Relaxed structures: Pm-3m HfRu(100) on Pm-3n Mo3Ga(100)

5 cells of HfRu(100) on 2 of Mo3Ga(100), with [02-1] along [011]; the film is strained by −3.0% and −3.0% in the plane and +2.1% along its normal. The learned potential PET-MAD placed the film on the substrate, for up to three pairs of terminations. DFT then relaxed up to 6 Å on each side of the interface, with the rest of the substrate held and the rest of the film rigid, and the same atoms of each slab alone.

The interface (10 Ga, 20 Hf, 30 Mo and 20 Ru atoms), relaxed in r2SCAN+rVV10:
80
Lattice="4.9352 4.9352 0 -4.9352 4.9352 0 0 0 38.4" pbc="T T F"
Ga 2.462 2.466 7.24
Ga 2.462 7.401 7.24
Mo -3.707 4.93 7.59
Mo -1.229 4.935 7.591
Mo 1.228 4.93 7.59
Mo 3.706 4.935 7.591
Mo -0.003 2.465 8.45
Mo -0.003 7.4 8.45
Mo -2.467 3.691 9.784
Mo 2.468 3.691 9.784
Mo -2.468 6.18 9.785
Mo 2.467 6.18 9.785
Ga -4.934 4.935 9.883
Ga 0.001 4.935 9.883
Mo 0 2.467 10.997
Mo -0.001 7.403 10.997
Ga -2.468 2.468 12.246
Ga 2.468 2.468 12.246
Mo -3.701 4.935 12.246
Mo -1.234 4.935 12.246
Mo 1.234 4.935 12.246
Mo 3.701 4.935 12.246
Mo -0.001 2.479 13.488
Mo -0.001 7.394 13.485
Ga -0.002 0.002 14.679
Mo -2.476 3.711 14.667
Mo 2.465 3.707 14.696
Ga -0.008 4.933 14.748
Mo -2.471 6.165 14.701
Mo 2.468 6.163 14.669
Mo 0.023 2.481 16.005
Mo -0.033 7.388 15.991
Ga -2.476 2.49 16.992
Ga 2.459 2.467 17.14
Mo 3.729 4.888 17.105
Mo -3.741 4.984 17.117
Mo 1.251 4.981 17.215
Mo -1.251 4.901 17.259
Mo 0.104 2.51 18.514
Mo -0.115 7.395 18.494
Ru -3.035 3.573 19.233
Ru 2.99 6.284 19.177
Ru 2.589 3.8 19.374
Ru -2.57 6.069 19.392
Ru 0.088 5.011 19.749
Hf 0.021 0.041 20.694
Hf 0.998 2.901 21.303
Hf -0.897 7.04 21.291
Hf -1.885 4.008 21.405
Hf 1.996 5.938 21.443
Ru 3.012 3.975 22.94
Ru -2.91 5.953 22.927
Ru -0.921 1.989 22.986
Ru 0.05 4.968 23
Ru 1.028 7.954 22.981
Hf -4.884 4.968 24.53
Hf 1.042 2.984 24.585
Hf -1.924 3.983 24.61
Hf 2.028 5.955 24.618
Hf -0.937 6.951 24.582
Ru -0.935 2.006 26.247
Ru 3.013 3.981 26.247
Ru 0.052 4.968 26.247
Ru -2.909 5.955 26.247
Ru 1.039 7.929 26.247
Hf 1.041 2.993 27.887
Hf -1.92 3.98 27.887
Hf -4.881 4.967 27.887
Hf 2.028 5.954 27.887
Hf -0.933 6.941 27.887
Ru -0.934 2.005 29.593
Ru 3.014 3.979 29.593
Ru 0.053 4.966 29.593
Ru -2.908 5.953 29.593
Ru 1.04 7.927 29.593
Hf 1.044 3.001 31.209
Hf -1.917 3.988 31.209
Hf -4.878 4.975 31.209
Hf 2.031 5.962 31.209
Hf -0.93 6.949 31.209

The strained slab of Pm-3m HfRu(100) alone (20 Hf and 20 Ru atoms), relaxed in r2SCAN+rVV10:
40
Lattice="4.9352 4.9352 0 -4.9352 4.9352 0 0 0 25.6" pbc="T T F"
Ru -0.851 2.013 7.155
Ru 3.097 3.987 7.155
Ru 0.136 4.974 7.155
Ru -2.825 5.961 7.155
Ru 1.123 7.935 7.155
Hf 1.123 3.001 8.522
Hf -1.838 3.988 8.522
Hf -4.799 4.975 8.522
Hf 2.11 5.962 8.522
Hf -0.851 6.949 8.522
Ru -0.852 2.014 10.253
Ru 3.097 3.988 10.253
Ru 0.136 4.975 10.253
Ru -2.825 5.962 10.253
Ru 1.123 7.936 10.253
Hf 1.123 3.002 11.82
Hf -1.839 3.989 11.82
Hf -4.8 4.976 11.82
Hf 2.11 5.963 11.82
Hf -0.852 6.95 11.82
Ru -0.852 2.015 13.491
Ru 3.096 3.989 13.491
Ru 0.135 4.976 13.491
Ru -2.826 5.963 13.491
Ru 1.122 7.937 13.491
Hf 1.124 3.002 15.132
Hf -1.837 3.989 15.132
Hf -4.798 4.976 15.132
Hf 2.111 5.963 15.132
Hf -0.85 6.95 15.132
Ru -0.851 2.013 16.837
Ru 3.098 3.987 16.837
Ru 0.137 4.974 16.837
Ru -2.825 5.962 16.837
Ru 1.124 7.936 16.837
Hf 1.127 3.009 18.453
Hf -1.834 3.996 18.453
Hf -4.795 4.983 18.453
Hf 2.114 5.97 18.453
Hf -0.847 6.957 18.453

The interface (10 Ga, 20 Hf, 30 Mo and 20 Ru atoms), relaxed in r2SCAN+rVV10:
80
Lattice="4.9352 4.9352 0 -4.9352 4.9352 0 0 0 38.4" pbc="T T F"
Mo -0.024 2.463 7.037
Mo -0.024 7.398 7.037
Ga -4.934 4.934 8.058
Ga 0.001 4.934 8.058
Mo -2.464 3.688 8.202
Mo 2.471 3.688 8.202
Mo -2.464 6.183 8.204
Mo 2.471 6.183 8.204
Mo 0.002 2.469 9.333
Mo 0.002 7.404 9.333
Ga -2.465 2.469 10.624
Mo -3.708 4.937 10.582
Mo -1.227 4.936 10.579
Mo 1.227 4.937 10.582
Mo 3.708 4.936 10.579
Ga -2.465 7.404 10.624
Mo 0.002 2.467 11.851
Mo 0.002 7.402 11.851
Ga 0 0 13.055
Mo -2.468 3.701 13.055
Mo 2.468 3.701 13.055
Ga 0 4.935 13.055
Mo -2.468 6.169 13.055
Mo 2.468 6.169 13.055
Mo -0.008 2.457 14.326
Mo 0.01 7.412 14.325
Ga -2.466 2.466 15.474
Mo -3.71 4.935 15.498
Mo -1.22 4.946 15.506
Mo 1.223 4.919 15.505
Mo 3.713 4.931 15.498
Ga -2.466 7.4 15.454
Mo -0.012 2.485 16.853
Mo 0.016 7.38 16.853
Mo 2.497 3.677 17.84
Mo -2.489 6.188 17.847
Mo -2.388 3.714 17.858
Ga -4.933 4.934 17.915
Mo 2.393 6.154 17.858
Ga 0.006 4.93 17.974
Ru 0.561 1.53 19.846
Ru -0.524 8.321 19.841
Ru 1.474 4.506 20.011
Ru -1.441 5.347 20.012
Ru -2.446 2.458 20.052
Hf -3.472 4.443 21.407
Hf 3.511 5.403 21.405
Hf -2.448 7.393 21.412
Hf -0.473 3.426 21.506
Hf 0.512 6.425 21.504
Ru 0.516 1.47 23.148
Ru -0.476 8.377 23.148
Ru -2.448 2.456 23.18
Ru 1.508 4.429 23.167
Ru -1.469 5.418 23.168
Hf -0.473 3.443 24.773
Hf -3.434 4.428 24.755
Hf 3.474 5.419 24.754
Hf 0.513 6.404 24.772
Hf -2.448 7.391 24.756
Ru 0.514 1.468 26.427
Ru -2.447 2.455 26.427
Ru 1.501 4.429 26.427
Ru -1.46 5.416 26.427
Ru -0.473 8.377 26.427
Hf -0.471 3.442 28.067
Hf -3.432 4.429 28.067
Hf 3.477 5.416 28.067
Hf 0.516 6.403 28.067
Hf -2.445 7.39 28.067
Ru 0.515 1.467 29.772
Ru -2.446 2.454 29.772
Ru 1.502 4.428 29.772
Ru -1.459 5.415 29.772
Ru -0.472 8.376 29.772
Hf -0.468 3.45 31.388
Hf -3.429 4.437 31.388
Hf 3.48 5.424 31.388
Hf 0.519 6.411 31.388
Hf -2.442 7.398 31.388

The slab of Pm-3n Mo3Ga(100) alone (10 Ga and 30 Mo atoms), relaxed in r2SCAN+rVV10:
40
Lattice="4.9352 4.9352 0 -4.9352 4.9352 0 0 0 25.6" pbc="T T F"
Mo -0.024 2.463 7.286
Mo -0.024 7.398 7.286
Ga -4.934 4.934 8.307
Ga 0.001 4.934 8.307
Mo -2.464 3.688 8.451
Mo 2.471 3.688 8.451
Mo -2.464 6.183 8.453
Mo 2.471 6.183 8.453
Mo 0.002 2.469 9.582
Mo 0.002 7.404 9.582
Mo -3.708 4.937 10.831
Mo -1.227 4.936 10.828
Mo 1.227 4.937 10.831
Mo 3.708 4.936 10.828
Ga -2.465 2.469 10.873
Ga -2.465 7.404 10.873
Mo 0.002 2.467 12.1
Mo 0.002 7.402 12.1
Ga 0 0 13.305
Mo -2.468 3.701 13.305
Mo 2.468 3.701 13.305
Ga 0 4.935 13.305
Mo -2.468 6.169 13.305
Mo 2.468 6.169 13.305
Mo 0 2.468 14.58
Mo 0 7.403 14.58
Ga -2.467 2.467 15.699
Ga 2.468 2.467 15.699
Mo -3.719 4.935 15.753
Mo -1.216 4.935 15.754
Mo 1.216 4.935 15.753
Mo 3.72 4.935 15.754
Mo 0.001 2.465 17.144
Mo 0.001 7.4 17.143
Mo -2.468 3.729 18.026
Mo 2.467 3.728 18.027
Mo -2.464 6.14 18.027
Mo 2.471 6.139 18.026
Ga 0.002 4.932 18.29
Ga 0.002 9.867 18.29

The interface (10 Ga, 20 Hf, 30 Mo and 20 Ru atoms), relaxed in r2SCAN+rVV10:
80
Lattice="4.9352 4.9352 0 -4.9352 4.9352 0 0 0 38.4" pbc="T T F"
Ga 2.462 2.466 7.18
Ga 2.462 7.401 7.18
Mo -3.707 4.93 7.53
Mo -1.229 4.935 7.531
Mo 1.228 4.93 7.53
Mo 3.706 4.935 7.531
Mo -0.003 2.465 8.39
Mo -0.003 7.4 8.39
Mo -2.467 3.691 9.724
Mo 2.468 3.691 9.724
Mo -2.468 6.18 9.725
Mo 2.467 6.18 9.725
Ga -4.934 4.935 9.823
Ga 0.001 4.935 9.823
Mo 0 2.467 10.937
Mo -0.001 7.403 10.937
Ga -2.468 2.468 12.186
Ga 2.468 2.468 12.186
Mo -3.701 4.935 12.186
Mo -1.234 4.935 12.186
Mo 1.234 4.935 12.186
Mo 3.701 4.935 12.186
Mo 0.002 2.445 13.442
Mo -0.002 7.424 13.442
Ga 0 4.935 14.532
Mo -2.474 3.71 14.623
Mo 2.473 6.159 14.623
Mo 2.51 3.68 14.654
Ga 4.935 4.935 14.722
Mo -2.511 6.189 14.654
Mo 0.027 2.444 15.924
Mo -0.028 7.426 15.925
Mo 1.282 4.817 16.834
Mo -1.283 5.051 16.834
Ga 2.467 7.402 17.029
Mo -3.734 4.866 17.26
Mo 3.732 5.002 17.261
Ga 2.467 2.466 17.599
Mo -0.347 3.33 18.356
Mo 0.345 6.536 18.357
Hf 0.487 1.411 19.937
Hf 1.575 4.437 19.95
Hf -1.577 5.428 19.95
Hf -0.49 8.454 19.937
Hf 2.466 7.4 19.991
Ru -0.494 3.439 21.602
Ru 0.49 6.425 21.602
Ru -2.469 7.4 21.644
Ru -3.461 4.442 21.668
Ru 3.458 5.423 21.668
Hf 0.494 1.482 23.279
Hf 1.472 4.439 23.263
Hf -1.475 5.425 23.263
Hf 2.466 7.4 23.279
Hf -0.497 8.382 23.279
Ru -0.494 3.454 24.901
Ru -3.456 4.438 24.908
Ru 3.453 5.426 24.908
Ru 0.49 6.41 24.901
Ru -2.469 7.4 24.906
Hf 0.492 1.478 26.577
Hf 1.479 4.439 26.577
Hf -1.482 5.426 26.577
Hf 2.466 7.4 26.577
Hf -0.495 8.387 26.577
Ru -0.495 3.449 28.143
Ru -3.456 4.436 28.143
Ru 3.453 5.423 28.143
Ru 0.492 6.41 28.143
Ru -2.469 7.397 28.143
Hf 0.493 1.473 29.876
Hf 1.48 4.434 29.876
Hf -1.481 5.421 29.876
Hf 2.467 7.396 29.876
Hf -0.494 8.383 29.876
Ru -0.495 3.446 31.253
Ru -3.456 4.433 31.253
Ru 3.453 5.42 31.253
Ru 0.492 6.407 31.253
Ru -2.469 7.394 31.253

The strained slab of Pm-3m HfRu(100) alone (20 Hf and 20 Ru atoms), relaxed in r2SCAN+rVV10:
40
Lattice="4.9352 4.9352 0 -4.9352 4.9352 0 0 0 25.6" pbc="T T F"
Hf 0.494 1.488 7.207
Hf -2.467 2.475 7.206
Hf 1.482 4.449 7.207
Hf -1.479 5.436 7.207
Hf -0.492 8.397 7.207
Ru 2.462 2.463 8.758
Ru -0.499 3.45 8.758
Ru -3.46 4.437 8.757
Ru 3.449 5.425 8.758
Ru 0.487 6.411 8.758
Hf 0.487 1.478 10.484
Hf 1.475 4.439 10.484
Hf -1.487 5.426 10.484
Hf 2.462 7.4 10.484
Hf -0.499 8.387 10.484
Ru 2.461 2.464 12.078
Ru -0.5 3.451 12.078
Ru -3.461 4.438 12.078
Ru 3.448 5.425 12.078
Ru 0.487 6.412 12.078
Hf 0.488 1.479 13.77
Hf 1.475 4.44 13.77
Hf -1.486 5.427 13.77
Hf 2.462 7.401 13.77
Hf -0.499 8.388 13.77
Ru 2.463 2.463 15.336
Ru -0.498 3.45 15.336
Ru -3.459 4.437 15.336
Ru 3.45 5.424 15.336
Ru 0.489 6.411 15.336
Hf 0.49 1.474 17.069
Hf 1.477 4.436 17.069
Hf -1.485 5.423 17.069
Hf 2.464 7.397 17.069
Hf -0.498 8.384 17.069
Ru -0.498 3.447 18.446
Ru -3.46 4.434 18.446
Ru 3.45 5.421 18.446
Ru 0.489 6.408 18.446
Ru -2.473 7.395 18.446
